Relaxed structures: Ru(0001) on Na2O(111) (antifluorite structure)

The metal film is strained to fit the substrate, and the learned potential PET-MAD placed it. DFT then relaxed the substrate's upper half and the film's two nearest planes, with the rest of the film rigid.

The interface (24 Na, 12 O and 36 Ru atoms), relaxed in r2SCAN+rVV10:
72
Lattice="7.7469 0 0 3.8734 6.709 0 0 0 28.4701" pbc="T T F"
Na 3.872 2.235 5.5
Na 7.745 2.235 5.5
Na 5.809 5.589 5.5
Na 9.682 5.589 5.5
O 1.935 1.117 6.307
O 5.809 1.117 6.307
O 3.872 4.471 6.307
O 7.745 4.471 6.307
Na 1.935 3.353 7.095
Na 5.809 3.353 7.095
Na 3.872 6.707 7.095
Na 7.745 6.707 7.095
Na 1.937 1.118 8.681
Na 5.81 1.118 8.681
Na 3.873 4.472 8.681
Na 7.747 4.472 8.681
O 0 0 9.472
O 3.873 0 9.472
O 1.937 3.354 9.472
O 5.81 3.354 9.472
Na 3.875 2.238 10.268
Na 7.745 2.238 10.271
Na 5.81 5.589 10.27
Na 9.683 5.591 10.269
Na 0.002 0.003 11.889
Na 3.87 0.003 11.89
Na 1.936 3.353 11.892
Na 5.809 3.356 11.904
O 3.87 2.239 12.601
O 7.749 2.236 12.614
O 5.81 5.595 12.611
O 9.684 5.593 12.607
Na 1.932 1.119 13.552
Na 5.813 1.108 13.552
Na 3.864 4.484 13.551
Na 7.756 4.477 13.558
Ru 3.003 1.862 16.51
Ru 5.576 1.864 16.543
Ru 8.156 1.861 16.49
Ru 6.863 4.091 16.538
Ru 9.454 4.094 16.512
Ru 5.579 6.323 16.499
Ru 8.161 6.33 16.512
Ru 10.742 6.328 16.508
Ru 4.291 4.09 16.552
Ru 1.705 1.112 18.616
Ru 4.287 1.11 18.647
Ru 6.871 1.111 18.635
Ru 2.995 3.349 18.649
Ru 8.163 3.349 18.637
Ru 4.287 5.587 18.642
Ru 6.872 5.587 18.642
Ru 9.452 5.585 18.637
Ru 5.58 3.349 18.668
Ru 3.001 1.86 20.817
Ru 5.583 1.86 20.817
Ru 8.165 1.86 20.817
Ru 4.292 4.097 20.817
Ru 6.874 4.097 20.817
Ru 9.456 4.097 20.817
Ru 5.583 6.333 20.817
Ru 8.165 6.333 20.817
Ru 10.747 6.333 20.817
Ru 1.709 1.115 22.945
Ru 4.292 1.115 22.945
Ru 6.874 1.115 22.945
Ru 3.001 3.351 22.945
Ru 5.583 3.351 22.945
Ru 8.165 3.351 22.945
Ru 4.292 5.588 22.945
Ru 6.874 5.588 22.945
Ru 9.456 5.588 22.945

The substrate's slab alone (24 Na and 12 O atoms), relaxed in r2SCAN+rVV10:
36
Lattice="7.7469 0 0 3.8734 6.709 0 0 0 28.4701" pbc="T T F"
Na 3.872 2.235 5.5
Na 7.745 2.235 5.5
Na 5.809 5.589 5.5
Na 9.682 5.589 5.5
O 1.935 1.117 6.307
O 5.809 1.117 6.307
O 3.872 4.471 6.307
O 7.745 4.471 6.307
Na 1.935 3.353 7.095
Na 5.809 3.353 7.095
Na 3.872 6.707 7.095
Na 7.745 6.707 7.095
Na 1.937 1.118 8.681
Na 5.81 1.118 8.681
Na 3.873 4.472 8.681
Na 7.747 4.472 8.681
O 0 0 9.472
O 3.873 0 9.472
O 1.937 3.354 9.472
O 5.81 3.354 9.472
Na 3.873 2.236 10.263
Na 7.747 2.236 10.263
Na 5.81 5.59 10.263
Na 9.683 5.59 10.263
Na 5.809 3.353 11.848
Na 9.682 3.353 11.848
Na 7.745 6.708 11.848
Na 11.619 6.708 11.848
O 3.872 2.234 12.636
O 7.745 2.234 12.636
O 5.808 5.589 12.636
O 9.682 5.589 12.636
Na 1.934 1.116 13.443
Na 5.807 1.116 13.443
Na 3.87 4.471 13.443
Na 7.744 4.471 13.443

The strained film alone (36 Ru atoms), relaxed in r2SCAN+rVV10:
36
Lattice="7.7469 0 0 3.8734 6.709 0 0 0 28.4701" pbc="T T F"
Ru 2.962 1.861 15.639
Ru 5.544 1.861 15.639
Ru 8.127 1.861 15.639
Ru 4.253 4.098 15.639
Ru 6.836 4.098 15.639
Ru 9.418 4.098 15.639
Ru 5.544 6.334 15.639
Ru 8.127 6.334 15.639
Ru 10.709 6.334 15.639
Ru 1.672 1.116 17.758
Ru 4.254 1.116 17.758
Ru 6.836 1.116 17.758
Ru 2.963 3.352 17.758
Ru 5.545 3.352 17.758
Ru 8.128 3.352 17.758
Ru 4.254 5.589 17.758
Ru 6.837 5.589 17.758
Ru 9.419 5.589 17.758
Ru 2.966 1.864 19.936
Ru 5.549 1.864 19.936
Ru 8.131 1.864 19.936
Ru 4.257 4.1 19.936
Ru 6.84 4.1 19.936
Ru 9.422 4.1 19.936
Ru 5.549 6.336 19.936
Ru 8.131 6.336 19.936
Ru 10.713 6.336 19.936
Ru 1.675 1.118 22.064
Ru 4.257 1.118 22.064
Ru 6.84 1.118 22.064
Ru 2.966 3.355 22.064
Ru 5.549 3.355 22.064
Ru 8.131 3.355 22.064
Ru 4.257 5.591 22.064
Ru 6.84 5.591 22.064
Ru 9.422 5.591 22.064
